Relaxed structures from a DFT study of the perfect screw dislocation in AlSb (F-43m)

They can include metastable forms and reference structures, such as a clean host or a free molecule. Learned potentials proposed many of the starting structures, and made any amorphous part.

A clean dipole's atoms and cell (144 Al and 144 Sb atoms), relaxed in r2SCAN:
288
Lattice="23.2311 -21.4392 2.1844 22.522 21.4392 -2.1843 0 0 8.7394" pbc="T T T"
Sb 30.336 10.306 -0.873
Al 15.115 7.479 -0.671
Sb 15.128 10.154 -0.686
Al 22.734 7.613 -0.555
Al 17.642 11.089 -0.563
Al 25.245 11.221 -0.614
Al 27.737 14.854 -0.557
Sb 20.213 6.692 -0.545
Sb 22.722 10.293 -0.545
Sb 17.633 13.766 -0.467
Sb 25.221 13.903 -0.488
Al 20.144 14.701 -0.408
Sb 20.084 17.373 -0.181
Al 22.567 18.323 -0.132
Sb 41.957 -0.49 0.124
Sb 22.504 20.995 0.113
Sb 3.761 -0.39 0.195
Al 44.447 0.457 0.164
Al 32.675 0.622 0.308
Al 6.279 0.5 0.383
Al 30.29 -2.93 0.498
Al 39.283 3.926 0.485
Sb 36.757 2.985 0.643
Sb 6.214 3.175 0.584
Sb 10.434 -7.815 0.838
Al 8.749 4.011 0.778
Sb 8.752 6.701 0.869
Al 34.176 7.53 0.888
Sb 34.189 10.202 0.913
Al 33.222 -10.283 1.238
Sb 11.306 10.183 1.232
Sb 33.203 -7.575 1.326
Al 31.622 4.163 1.319
Sb 31.61 6.812 1.261
Al 11.293 7.506 1.261
Al 29.072 11.225 1.369
Al 35.743 -6.742 1.543
Sb 13.886 3.034 1.468
Sb 29.083 3.268 1.548
Sb 16.4 6.629 1.548
Al 26.538 7.648 1.515
Sb 26.536 10.331 1.535
Al 13.837 11.061 1.455
Sb 29.09 13.921 1.496
Al 16.408 3.951 1.647
Sb 24.014 6.732 1.625
Al 18.922 7.548 1.63
Sb 18.912 10.225 1.632
Al 24.032 4.052 1.714
Al 21.431 11.148 1.653
Al 16.352 14.666 1.709
Al 23.914 14.761 1.741
Sb 35.625 -4.042 1.759
Sb 11.658 -0.618 1.783
Al 28.987 0.612 1.753
Sb 21.515 3.125 1.761
Sb 21.404 13.823 1.767
Sb 26.542 -0.418 1.946
Sb 9.249 -4.198 1.967
Al 38.186 -3.191 1.964
Al 14.106 0.393 2.006
Al 21.593 0.454 2.017
Sb 19.093 -0.483 2.092
Sb 23.756 17.42 2.055
Sb 5.138 -3.929 2.17
Al 26.591 -3.109 2.197
Sb 38.075 -0.52 2.189
Sb 24.11 -4.023 2.273
Al 19.178 -3.157 2.316
Al 40.616 0.407 2.292
Sb 16.678 -4.092 2.428
Al 11.719 -3.251 2.37
Al 2.47 0.495 2.385
Sb 21.863 -18.309 2.574
Al 24.38 -17.383 2.617
Sb 21.757 -7.62 2.562
Al 16.709 -6.769 2.618
Al 24.269 -6.683 2.588
Sb 40.572 3.073 2.641
Sb 24.362 -14.703 2.704
Al 19.273 -13.902 2.697
Sb 19.264 -11.222 2.696
Al 21.784 -10.296 2.676
Sb 7.479 -0.268 2.655
Sb 16.749 -14.829 2.776
Al 26.879 -13.771 2.814
Sb 26.886 -11.092 2.793
Sb 14.198 -7.693 2.823
Sb 29.443 -7.503 2.832
Al 4.94 4.088 2.754
Al 14.196 -10.367 2.873
Al 9.086 -6.763 2.935
Al 35.463 3.916 2.931
Al 29.42 -10.191 2.963
Al 32.747 0.623 3.022
Sb 35.477 6.596 2.999
Sb 10.026 3.253 3.052
Al 32.866 11.157 3.095
Al 30.265 -2.856 3.212
Al 7.39 -2.853 3.3
Al 9.873 0.629 3.489
Sb 32.903 3.244 3.462
Sb 12.584 6.635 3.515
Al 30.34 7.645 3.504
Sb 30.338 10.329 3.522
Al 31.963 -6.757 3.576
Al 12.582 3.944 3.581
Sb 37.072 -7.701 3.689
Sb 27.805 6.775 3.694
Al 15.114 7.523 3.701
Sb 15.103 10.207 3.684
Al 25.241 11.202 3.746
Al 27.82 4.099 3.759
Sb 20.204 6.672 3.823
Al 22.726 7.597 3.812
Sb 22.719 10.275 3.821
Al 17.629 11.111 3.808
Al 27.752 14.809 3.778
Sb 30.355 -0.271 3.858
Sb 17.698 3.064 3.873
Sb 25.306 3.174 3.907
Al 20.221 3.993 3.922
Sb 17.606 13.791 3.906
Sb 25.228 13.878 3.871
Al 20.122 14.718 3.969
Sb 39.552 -4.096 4.083
Al 34.596 -3.25 4.142
Al 25.348 0.499 4.126
Al 42.053 -3.16 4.195
Sb 22.86 -0.44 4.214
Al 17.741 0.401 4.222
Sb 20.041 17.391 4.212
Sb 28.013 -3.929 4.346
Al 3.714 -3.105 4.315
Sb 15.201 -0.526 4.324
Al 22.547 18.328 4.285
Sb 41.968 -0.485 4.418
Sb 32.126 -4.196 4.547
Sb 20.439 -4.063 4.509
Al 15.31 -3.196 4.549
Al 22.923 -3.113 4.458
Al 36.984 0.394 4.513
Al 44.469 0.451 4.495
Sb 22.464 21.003 4.509
Sb 3.665 -0.415 4.567
Al 20.5 -6.734 4.736
Sb 34.535 -0.618 4.729
Sb 25.658 -18.272 4.79
Al 20.575 -17.44 4.777
Sb 17.989 -7.668 4.795
Sb 25.574 -7.539 4.819
Sb 12.748 -4.043 4.754
Al 6.11 0.613 4.761
Sb 20.557 -14.76 4.876
Al 23.081 -13.834 4.886
Sb 23.073 -11.153 4.875
Al 18 -10.345 4.89
Al 25.596 -10.222 4.948
Al 28.09 -6.584 4.889
Al 39.284 3.955 4.874
Sb 28.153 -14.679 5.003
Al 15.481 -13.95 4.995
Sb 15.487 -11.277 5.012
Al 12.866 -6.743 4.971
Sb 6.206 3.269 4.968
Sb 36.763 3.034 5.056
Al 30.686 -13.818 5.194
Sb 30.694 -11.144 5.181
Sb 10.325 -7.574 5.188
Al 8.745 4.162 5.201
Al 34.167 7.505 5.216
Sb 34.174 10.184 5.212
Sb 8.733 6.811 5.258
Al 33.264 -10.451 5.596
Sb 31.629 6.7 5.638
Sb 33.309 -7.815 5.671
Al 31.626 4.009 5.733
Al 11.295 7.529 5.662
Sb 11.304 10.203 5.67
Al 29.043 11.236 5.747
Al 35.836 -6.928 5.907
Sb 13.882 2.985 5.861
Sb 29.091 3.175 5.927
Sb 16.396 6.615 5.907
Al 26.519 7.659 5.886
Sb 26.517 10.334 5.911
Al 13.839 11.06 5.875
Sb 29.045 13.914 5.9
Al 7.413 -2.931 6.014
Al 16.407 3.93 6.021
Sb 24.003 6.73 5.996
Al 18.921 7.544 5.995
Sb 18.916 10.226 5.989
Al 21.439 11.153 6.015
Sb 35.99 -4.292 6.125
Al 29.156 0.501 6.129
Sb 21.507 3.127 6.126
Al 24.023 4.052 6.082
Sb 21.421 13.833 6.121
Al 16.342 14.658 6.111
Al 23.938 14.772 6.099
Al 9.797 0.618 6.203
Al 38.397 -3.216 6.331
Sb 26.637 -0.387 6.317
Al 21.569 0.454 6.35
Sb 19.079 -0.492 6.392
Sb 23.875 17.44 6.422
Sb 5.014 -3.99 6.456
Al 26.743 -3.053 6.527
Sb 24.229 -3.996 6.645
Al 19.143 -3.165 6.64
Sb 38.35 -0.54 6.578
Al 14.023 0.357 6.578
Sb 16.651 -4.113 6.703
Al 40.799 0.422 6.663
Al 2.45 0.49 6.776
Sb 21.868 -18.317 6.935
Sb 21.777 -7.602 6.946
Sb 7.415 -0.376 6.857
Al 24.384 -17.392 6.982
Al 16.694 -6.785 6.958
Al 24.292 -6.663 6.969
Sb 40.607 3.077 7.002
Sb 24.364 -14.714 7.071
Al 19.279 -13.885 7.074
Sb 19.274 -11.206 7.078
Al 21.795 -10.281 7.052
Sb 14.181 -7.715 7.097
Al 11.662 -3.34 7.139
Al 4.932 4.102 7.144
Sb 16.757 -14.805 7.165
Al 26.887 -13.801 7.18
Sb 26.875 -11.122 7.156
Al 14.188 -10.39 7.193
Sb 29.401 -7.542 7.166
Al 29.404 -10.226 7.315
Sb 10.017 3.1 7.345
Al 35.415 3.941 7.333
Sb 35.442 6.63 7.376
Al 9.084 -6.852 7.512
Sb 32.054 -4.205 7.531
Sb 11.68 -0.69 7.538
Al 32.91 10.987 7.468
Al 31.959 -6.857 7.74
Sb 9.179 -4.201 7.722
Sb 34.555 -0.691 7.712
Al 30.326 7.637 7.833
Sb 32.894 3.11 7.91
Al 12.543 3.912 7.923
Sb 12.581 6.591 7.877
Sb 27.796 6.763 8.04
Al 34.537 -3.341 8.113
Al 27.805 4.092 8.11
Sb 37.061 -7.707 8.155
Sb 17.727 3.086 8.25
Sb 25.293 3.162 8.27
Al 20.24 4.016 8.294
Sb 30.293 -0.373 8.395
Al 25.324 0.486 8.478
Sb 39.53 -4.109 8.551
Al 42.021 -3.163 8.614
Sb 22.817 -0.44 8.56
Al 17.921 0.429 8.588
Al 3.867 -3.057 8.725
Sb 15.471 -0.534 8.675
Al 36.899 0.356 8.668
Sb 27.892 -3.991 8.793
Al 22.9 -3.114 8.784
Sb 20.395 -4.052 8.856
Al 15.52 -3.211 8.921
Al 20.595 -17.429 9.142
Al 20.476 -6.725 9.1
Sb 13.114 -4.29 9.127
Sb 25.651 -18.271 9.168
Sb 20.569 -14.755 9.242
Sb 23.078 -11.158 9.245
Sb 17.959 -7.653 9.162
Sb 25.584 -7.559 9.193
Al 23.089 -13.835 9.253
Al 17.98 -10.334 9.26
Al 25.599 -10.235 9.316
Al 12.96 -6.927 9.344
Al 28.108 -6.631 9.284
Sb 28.157 -14.662 9.398
Al 15.457 -13.926 9.371
Sb 15.453 -11.239 9.386
Al 30.689 -13.78 9.604
Sb 30.689 -11.101 9.564

A clean dipole's atoms and cell (144 Al and 144 Sb atoms), relaxed in r2SCAN:
288
Lattice="23.3021 -21.4211 2.1848 22.3346 21.4211 -2.1852 0 0 8.7394" pbc="T T T"
Sb 13.449 10.191 -0.996
Al 16.014 10.931 -0.769
Al 31.193 11.279 -0.764
Al 28.641 7.693 -0.696
Sb 16.056 13.565 -0.704
Sb 26.131 6.733 -0.605
Al 21.042 7.527 -0.616
Sb 21.034 10.208 -0.581
Sb 28.656 10.372 -0.628
Al 23.549 11.143 -0.533
Sb 23.512 13.818 -0.374
Al 18.501 14.628 -0.429
Al 26.017 14.771 -0.381
Sb 18.515 17.306 -0.118
Sb 25.8 17.426 -0.034
Al 20.961 18.271 -0.002
Sb 2.118 -0.434 0.342
Al 4.625 0.498 0.432
Al 42.679 0.38 0.454
Sb 40.162 -0.555 0.607
Sb 4.583 3.175 0.561
Sb 9.647 -0.251 0.655
Al 7.086 4.121 0.686
Sb 7.084 6.79 0.704
Sb 11.948 -4.034 0.77
Al 37.535 3.942 0.855
Sb 37.544 6.624 0.926
Al 9.618 7.64 0.89
Al 12.175 0.506 0.955
Sb 12.192 3.173 0.993
Al 11.471 -6.673 1.055
Al 34.193 -6.668 1.135
Al 12.158 11.092 1.146
Sb 34.988 3.164 1.194
Al 9.61 -2.829 1.316
Al 34.947 0.497 1.255
Al 14.731 3.956 1.323
Sb 14.732 6.634 1.252
Al 32.439 7.639 1.288
Sb 34.297 -3.986 1.37
Sb 32.433 10.317 1.373
Al 29.909 4.123 1.459
Sb 29.904 6.791 1.459
Al 17.264 7.485 1.457
Sb 17.262 10.156 1.475
Sb 8.896 -7.441 1.598
Sb 17.304 -0.597 1.6
Sb 32.42 -0.321 1.572
Sb 19.81 3.035 1.565
Sb 27.41 3.169 1.62
Al 22.329 3.979 1.636
Sb 22.324 6.657 1.575
Al 24.842 7.593 1.582
Sb 24.834 10.27 1.634
Al 19.774 11.081 1.613
Al 27.347 11.213 1.584
Al 19.834 0.355 1.735
Sb 24.948 -0.435 1.837
Al 27.455 0.491 1.781
Sb 19.748 13.758 1.762
Sb 27.318 13.883 1.753
Al 22.25 14.7 1.848
Sb 29.964 -3.993 2.123
Al 25.114 -3.101 2.129
Sb 22.628 -4.057 2.183
Al 5.957 -3.095 2.236
Sb 22.145 17.365 2.184
Al 24.631 18.321 2.236
Al 17.559 -3.193 2.384
Al 22.733 -6.722 2.519
Sb 20.231 -7.666 2.604
Sb 27.802 -7.537 2.616
Al 32.258 -2.802 2.617
Sb 43.985 -0.504 2.586
Sb 5.919 -0.405 2.583
Al 0.849 0.45 2.558
Al 22.825 -17.434 2.734
Sb 25.32 -11.151 2.732
Al 30.318 -6.6 2.683
Sb 20.309 -18.369 2.806
Sb 22.814 -14.758 2.792
Al 25.331 -13.827 2.782
Al 20.255 -10.343 2.752
Al 27.832 -10.207 2.787
Al 8.381 0.661 2.802
Al 41.337 3.922 2.83
Al 17.743 -13.943 2.908
Sb 17.744 -11.27 2.89
Al 38.783 0.318 2.878
Sb 8.348 3.304 2.906
Sb 32.916 -11.104 2.991
Al 15.196 -6.916 3.002
Sb 38.804 3.014 2.99
Sb 38.113 -4.284 3.11
Al 12.944 -3.149 3.098
Al 10.901 4.077 3.134
Sb 10.905 6.751 3.114
Al 12.642 -10.328 3.22
Sb 12.644 -7.662 3.224
Sb 13.404 -0.482 3.181
Al 36.266 7.524 3.155
Sb 35.463 -7.663 3.327
Sb 15.294 -4.283 3.441
Sb 36.223 -0.48 3.37
Al 33.716 4.071 3.417
Sb 33.719 6.742 3.438
Al 13.452 7.543 3.398
Sb 13.438 10.222 3.377
Al 38.014 -6.917 3.549
Al 35.764 -3.148 3.453
Sb 15.988 3.008 3.561
Sb 31.163 3.301 3.645
Sb 18.54 6.574 3.646
Al 15.956 11.104 3.605
Al 31.168 11.265 3.605
Al 15.964 0.313 3.673
Al 31.198 0.659 3.749
Al 18.526 3.897 3.722
Al 28.643 7.671 3.675
Sb 28.64 10.352 3.741
Sb 15.93 13.805 3.681
Sb 23.625 3.125 3.834
Al 26.14 4.058 3.801
Sb 26.126 6.736 3.763
Al 21.052 7.522 3.756
Sb 21.053 10.202 3.792
Al 23.567 11.14 3.839
Al 7.499 -6.601 3.869
Al 9.44 -2.803 3.934
Al 18.453 14.654 3.941
Sb 21.163 -0.499 3.965
Sb 28.736 -0.406 3.968
Al 23.666 0.451 3.992
Sb 23.541 13.816 3.998
Al 26.045 14.775 3.995
Al 40.377 -3.193 4.166
Sb 18.261 17.322 4.214
Al 28.775 -3.096 4.314
Al 20.776 18.268 4.341
Sb 7.146 -3.993 4.427
Sb 26.283 -3.994 4.4
Al 21.444 -3.146 4.368
Sb 25.917 17.433 4.385
Sb 18.999 -4.114 4.484
Sb 23.996 -7.605 4.74
Al 26.499 -6.649 4.748
Sb 2.13 -0.435 4.714
Al 18.986 -6.792 4.795
Al 42.653 0.356 4.81
Al 4.638 0.491 4.77
Sb 24.112 -18.297 4.902
Al 26.627 -17.362 4.935
Sb 21.517 -11.213 4.947
Al 24.032 -10.28 4.899
Sb 40.124 -0.596 4.949
Sb 4.593 3.17 4.931
Sb 26.617 -14.683 4.974
Al 21.525 -13.893 4.982
Sb 29.143 -11.062 4.995
Sb 31.714 -7.444 4.953
Sb 9.602 -0.322 4.979
Sb 19.003 -14.812 5.089
Al 29.134 -13.745 5.063
Al 16.5 -10.488 5.135
Al 31.677 -10.144 5.131
Sb 16.541 -7.855 5.069
Al 7.092 4.124 5.092
Sb 7.089 6.793 5.093
Sb 11.478 -3.986 5.182
Al 32.428 -2.829 5.235
Al 37.549 3.955 5.232
Al 12.129 0.497 5.294
Sb 37.55 6.632 5.306
Al 9.624 7.645 5.264
Sb 13.936 -11.228 5.361
Al 11.374 -6.668 5.416
Sb 12.17 3.164 5.355
Al 34.289 -6.674 5.496
Al 12.163 11.113 5.536
Al 34.993 0.506 5.596
Sb 35.01 3.172 5.559
Sb 14.725 6.622 5.618
Al 14.716 3.941 5.692
Al 32.44 7.647 5.66
Sb 32.438 10.327 5.736
Sb 34.766 -4.035 5.78
Sb 29.906 6.792 5.846
Al 17.26 7.477 5.79
Sb 17.263 10.149 5.769
Sb 17.344 -0.555 5.945
Sb 32.465 -0.252 5.896
Sb 19.826 3.055 5.941
Al 29.906 4.123 5.864
Sb 8.837 -7.464 5.971
Sb 27.403 3.176 5.989
Al 22.344 3.99 6.005
Sb 22.334 6.667 5.95
Al 24.852 7.603 5.958
Sb 24.848 10.282 6.013
Al 19.768 11.082 5.967
Al 27.363 11.233 5.959
Al 19.861 0.381 6.102
Al 27.444 0.498 6.119
Sb 19.747 13.76 6.101
Sb 27.346 13.91 6.137
Sb 24.936 -0.434 6.208
Al 22.249 14.699 6.196
Sb 15.268 -4.269 6.353
Sb 30.246 -3.911 6.463
Sb 22.096 17.366 6.469
Al 24.57 18.325 6.542
Sb 22.58 -4.055 6.635
Al 17.67 -3.164 6.57
Al 25.054 -3.095 6.564
Al 6.073 -3.037 6.708
Al 22.733 -6.722 6.909
Al 0.841 0.444 6.922
Sb 20.232 -7.66 7.005
Sb 27.829 -7.512 6.966
Al 30.348 -6.554 7.025
Sb 43.962 -0.499 6.951
Sb 5.882 -0.378 6.966
Al 22.816 -17.441 7.097
Al 25.331 -13.821 7.149
Sb 25.329 -11.141 7.092
Al 20.254 -10.337 7.14
Al 27.845 -10.19 7.142
Sb 20.296 -18.385 7.16
Sb 22.812 -14.761 7.154
Al 15.197 -6.856 7.161
Al 12.98 -3.079 7.213
Al 8.375 0.534 7.166
Al 41.348 3.892 7.2
Al 17.749 -13.938 7.318
Sb 17.749 -11.268 7.337
Al 38.798 0.292 7.257
Sb 8.368 3.208 7.277
Sb 32.922 -11.095 7.371
Sb 38.811 2.994 7.36
Sb 12.657 -7.634 7.539
Sb 13.406 -0.444 7.527
Al 10.898 4.055 7.51
Sb 10.897 6.729 7.485
Al 36.265 7.54 7.523
Al 12.646 -10.309 7.57
Sb 35.475 -7.633 7.752
Sb 36.224 -0.446 7.763
Al 33.718 4.062 7.779
Sb 33.719 6.738 7.804
Al 13.443 7.52 7.765
Sb 15.991 3.001 7.93
Al 15.98 0.297 8.033
Sb 31.189 3.211 8.013
Sb 18.52 6.606 8.017
Al 38.015 -6.855 8.129
Al 35.798 -3.081 8.077
Al 31.194 0.537 8.124
Al 18.521 3.918 8.089
Sb 23.618 3.119 8.208
Al 26.135 4.05 8.176
Al 7.53 -6.553 8.265
Sb 21.147 -0.504 8.339
Sb 28.701 -0.377 8.324
Al 23.661 0.444 8.369
Al 28.892 -3.037 8.582
Sb 26.401 -3.989 8.72
Al 40.488 -3.164 8.721
Sb 7.429 -3.91 8.827
Al 21.261 -3.157 8.765
Sb 38.086 -4.269 8.938
Sb 18.745 -4.101 8.891
Sb 24.025 -7.605 9.108
Al 26.53 -6.648 9.11
Al 18.936 -6.769 9.165
Sb 24.099 -18.302 9.267
Al 26.616 -17.373 9.298
Sb 26.608 -14.691 9.34
Sb 21.538 -11.22 9.314
Al 24.051 -10.281 9.267
Sb 31.655 -7.463 9.32
Al 21.536 -13.901 9.35
Al 29.117 -13.734 9.43
Sb 29.119 -11.058 9.364
Sb 16.413 -7.618 9.425
Sb 19.025 -14.851 9.459
Al 16.437 -10.319 9.501
Al 31.652 -10.155 9.5
Sb 13.919 -11.201 9.729

A clean dipole's atoms and cell (144 Al and 144 Sb atoms), relaxed in r2SCAN:
288
Lattice="23.1036 -21.4204 2.2514 22.4247 21.4204 -2.4075 0 0 8.7394" pbc="T T T"
Al 32.702 11.156 -1.304
Sb 30.168 10.314 -1.062
Sb 15.021 10.164 -0.913
Al 27.614 14.789 -0.896
Sb 27.65 6.752 -0.828
Al 15.023 7.49 -0.818
Sb 22.591 10.273 -0.76
Al 17.531 11.093 -0.79
Al 25.107 11.194 -0.847
Sb 17.52 13.771 -0.773
Sb 25.095 13.871 -0.781
Sb 20.099 6.673 -0.678
Al 22.611 7.595 -0.695
Al 20.031 14.692 -0.71
Sb 19.997 17.366 -0.571
Al 22.501 18.296 -0.561
Al 20.145 4 -0.489
Sb 22.392 20.961 -0.28
Al 44.227 0.439 -0.171
Al 17.9 0.418 -0.073
Al 25.28 0.495 -0.071
Sb 15.444 -0.544 0.012
Al 6.287 0.511 0.08
Al 39.04 3.929 0.242
Al 22.888 -3.116 0.291
Al 15.368 -3.21 0.408
Sb 36.505 3.002 0.405
Sb 6.171 3.167 0.379
Sb 28.078 -3.919 0.513
Al 8.695 4.002 0.645
Al 28.012 -6.619 0.654
Al 33.968 7.561 0.724
Al 12.847 -6.857 0.83
Sb 12.894 -4.22 0.752
Sb 8.691 6.685 0.756
Sb 33.98 10.246 0.832
Al 30.671 -3.149 0.874
Al 33.045 -10.293 1.044
Sb 33.026 -7.611 0.963
Sb 11.21 10.214 1.025
Sb 31.37 -0.554 1.098
Al 31.401 4.087 1.092
Sb 31.43 6.755 1.058
Al 11.215 7.532 1.12
Sb 10.286 -7.586 1.211
Al 35.532 -6.703 1.237
Sb 35.498 -3.996 1.246
Al 13.738 11.083 1.219
Al 28.9 11.229 1.152
Sb 28.904 13.906 1.242
Sb 26.377 10.333 1.325
Sb 13.818 3.022 1.401
Sb 28.944 3.062 1.423
Sb 16.305 6.625 1.407
Al 26.379 7.663 1.351
Sb 18.803 10.221 1.408
Al 21.318 11.141 1.429
Al 16.237 14.669 1.391
Al 23.813 14.733 1.434
Sb 23.877 6.719 1.5
Al 18.82 7.544 1.487
Sb 21.299 13.816 1.467
Al 38.024 -3.17 1.578
Al 7.668 -3.014 1.61
Al 16.33 3.949 1.588
Sb 23.771 17.405 1.594
Sb 5.155 -3.953 1.696
Sb 21.414 3.107 1.736
Al 23.913 4.042 1.681
Sb 37.842 -0.498 1.813
Sb 11.652 -0.619 1.87
Al 40.384 0.411 1.969
Sb 26.567 -0.443 2.136
Al 14.094 0.405 2.068
Al 29.083 0.398 2.1
Al 2.456 0.473 2.147
Sb 19.08 -0.486 2.195
Sb 7.564 -0.373 2.248
Al 21.587 0.452 2.154
Sb 40.338 3.068 2.382
Sb 21.721 -18.314 2.516
Al 24.232 -17.39 2.533
Sb 24.159 -4.018 2.512
Al 19.139 -3.156 2.487
Sb 16.627 -4.08 2.612
Al 26.667 -3.098 2.588
Al 4.912 4.047 2.581
Sb 24.201 -14.718 2.68
Al 19.138 -13.888 2.718
Al 21.663 -10.289 2.726
Sb 21.665 -7.612 2.668
Al 24.18 -6.691 2.687
Al 35.214 3.918 2.707
Sb 16.614 -14.807 2.818
Al 26.719 -13.817 2.766
Sb 19.144 -11.209 2.775
Sb 26.713 -11.141 2.797
Al 16.622 -6.755 2.765
Al 11.534 -3.176 2.846
Sb 35.241 6.616 2.843
Sb 29.234 -7.57 2.886
Sb 9.969 3.264 2.929
Al 14.09 -10.329 2.994
Al 29.228 -10.24 2.954
Sb 14.105 -7.657 3.017
Sb 31.829 -4.152 3.097
Al 32.707 11.178 3.062
Al 31.783 -6.804 3.158
Sb 32.672 3.148 3.224
Al 30.162 7.673 3.263
Sb 30.169 10.342 3.301
Sb 36.829 -7.66 3.423
Al 32.32 0.487 3.378
Al 9.834 0.652 3.373
Sb 12.508 6.626 3.366
Sb 15.007 10.209 3.448
Al 9.015 -6.637 3.453
Al 34.331 -3.296 3.542
Al 12.518 3.941 3.497
Sb 27.657 6.76 3.499
Al 15.026 7.527 3.55
Al 25.104 11.187 3.536
Al 27.613 14.771 3.473
Sb 9.032 -3.946 3.643
Al 27.671 4.088 3.572
Sb 22.588 10.268 3.613
Al 17.527 11.109 3.575
Sb 17.507 13.788 3.586
Sb 25.093 13.862 3.595
Sb 20.089 6.664 3.695
Al 22.602 7.592 3.677
Al 20.022 14.702 3.656
Sb 39.311 -4.072 3.751
Sb 17.616 3.056 3.831
Sb 19.981 17.378 3.793
Al 22.49 18.301 3.808
Al 41.818 -3.156 3.872
Al 3.853 -3.085 3.941
Sb 25.196 3.142 3.876
Al 20.127 3.989 3.882
Sb 41.699 -0.486 4.123
Sb 22.374 20.968 4.095
Al 36.829 0.415 4.165
Al 44.213 0.437 4.175
Sb 34.452 -0.723 4.34
Sb 3.666 -0.432 4.314
Al 17.708 0.406 4.3
Sb 15.176 -0.527 4.409
Sb 22.926 -0.437 4.36
Al 6.146 0.467 4.402
Al 25.453 0.497 4.364
Sb 30.109 -0.467 4.479
Al 39.067 3.962 4.626
Sb 25.503 -18.282 4.698
Al 20.435 -17.434 4.727
Sb 20.422 -4.045 4.688
Al 22.937 -3.106 4.683
Sb 6.195 3.149 4.75
Sb 27.92 -4.003 4.848
Al 15.322 -3.187 4.773
Sb 36.552 3.035 4.795
Sb 20.413 -14.759 4.884
Al 22.931 -13.842 4.873
Sb 22.927 -11.166 4.916
Sb 17.901 -7.645 4.935
Sb 25.437 -7.579 4.902
Al 20.418 -6.721 4.851
Sb 27.986 -14.702 4.958
Al 15.348 -13.922 5.047
Al 17.884 -10.324 4.975
Al 25.445 -10.256 4.967
Al 27.952 -6.676 5.025
Al 30.418 -3.089 5.044
Sb 15.367 -11.244 5.13
Sb 12.78 -3.992 5.087
Al 8.683 4.148 5.068
Sb 8.665 6.79 5.144
Al 33.983 7.588 5.08
Al 30.507 -13.82 5.152
Sb 30.503 -11.149 5.158
Al 12.792 -6.695 5.188
Sb 33.988 10.265 5.193
Al 33.042 -10.338 5.437
Sb 33.051 -7.673 5.384
Sb 31.447 6.806 5.404
Sb 11.225 10.201 5.408
Al 31.422 4.155 5.454
Al 11.221 7.53 5.494
Al 28.896 11.211 5.529
Sb 10.278 -7.558 5.585
Al 35.597 -6.888 5.638
Al 13.749 11.068 5.629
Sb 28.891 13.886 5.621
Sb 35.623 -4.25 5.687
Al 26.395 7.614 5.721
Sb 26.381 10.296 5.695
Sb 13.813 2.974 5.803
Sb 28.915 3.305 5.774
Sb 16.296 6.61 5.771
Sb 18.797 10.221 5.772
Al 21.313 11.143 5.797
Sb 21.298 13.822 5.831
Al 16.251 14.655 5.78
Al 23.814 14.746 5.8
Al 7.685 -3.06 5.949
Sb 23.878 6.713 5.863
Al 18.811 7.54 5.857
Al 38.074 -3.219 5.968
Al 16.326 3.927 5.966
Al 23.918 4.04 6.038
Sb 23.779 17.42 5.956
Sb 5.162 -3.976 6.061
Al 9.817 0.618 6.096
Sb 21.414 3.106 6.095
Sb 38.053 -0.546 6.299
Al 40.522 0.406 6.388
Sb 19.066 -0.497 6.477
Sb 7.424 -0.435 6.537
Al 21.56 0.445 6.453
Al 13.988 0.367 6.647
Al 2.456 0.474 6.551
Al 29.267 0.798 6.59
Sb 26.774 -0.333 6.651
Al 19.118 -3.16 6.832
Sb 40.36 3.064 6.756
Sb 21.713 -18.317 6.882
Al 24.227 -17.399 6.899
Sb 24.233 -3.968 6.911
Al 4.91 4.046 6.924
Sb 24.205 -14.724 7.048
Sb 21.688 -7.588 7.05
Sb 16.611 -4.09 6.951
Al 26.762 -3.016 7.008
Al 19.149 -13.869 7.092
Al 26.723 -13.815 7.138
Al 21.674 -10.269 7.102
Al 16.621 -6.762 7.117
Al 24.208 -6.654 7.07
Al 35.217 3.956 7.07
Sb 16.63 -14.782 7.203
Sb 19.155 -11.191 7.151
Sb 26.715 -11.14 7.166
Sb 29.227 -7.579 7.242
Sb 34.114 -0.557 7.2
Sb 9.964 3.106 7.216
Sb 35.236 6.646 7.209
Al 14.093 -10.319 7.325
Al 29.238 -10.257 7.319
Sb 14.098 -7.645 7.315
Sb 31.707 -4.005 7.331
Al 11.54 -3.292 7.422
Al 31.741 -6.695 7.472
Sb 11.636 -0.643 7.614
Al 31.684 0.726 7.573
Sb 32.666 3.222 7.592
Al 30.164 7.642 7.644
Al 34.234 -3.21 7.683
Sb 12.492 6.612 7.736
Al 8.994 -6.651 7.837
Al 12.472 3.931 7.839
Sb 36.847 -7.683 7.875
Sb 8.991 -3.97 8.047
Al 27.671 4.076 8.018
Sb 39.326 -4.091 8.159
Sb 17.644 3.062 8.208
Sb 25.17 3.154 8.249
Al 41.827 -3.166 8.259
Al 3.867 -3.074 8.301
Al 36.518 0.394 8.341
Sb 41.74 -0.5 8.552
Sb 22.787 -0.451 8.704
Sb 3.771 -0.415 8.691
Sb 20.379 -4.047 9.046
Sb 25.498 -18.279 9.07
Al 20.447 -17.424 9.101
Al 22.943 -13.83 9.239
Al 20.395 -6.722 9.217
Sb 20.425 -14.75 9.254
Sb 27.991 -14.701 9.331
Sb 22.946 -11.151 9.284
Al 17.874 -10.317 9.347
Al 25.466 -10.23 9.335
Sb 17.878 -7.639 9.306
Sb 25.486 -7.544 9.274
Al 15.34 -13.889 9.419
Sb 15.348 -11.205 9.499
Sb 30.506 -11.125 9.546
Al 30.504 -13.792 9.562
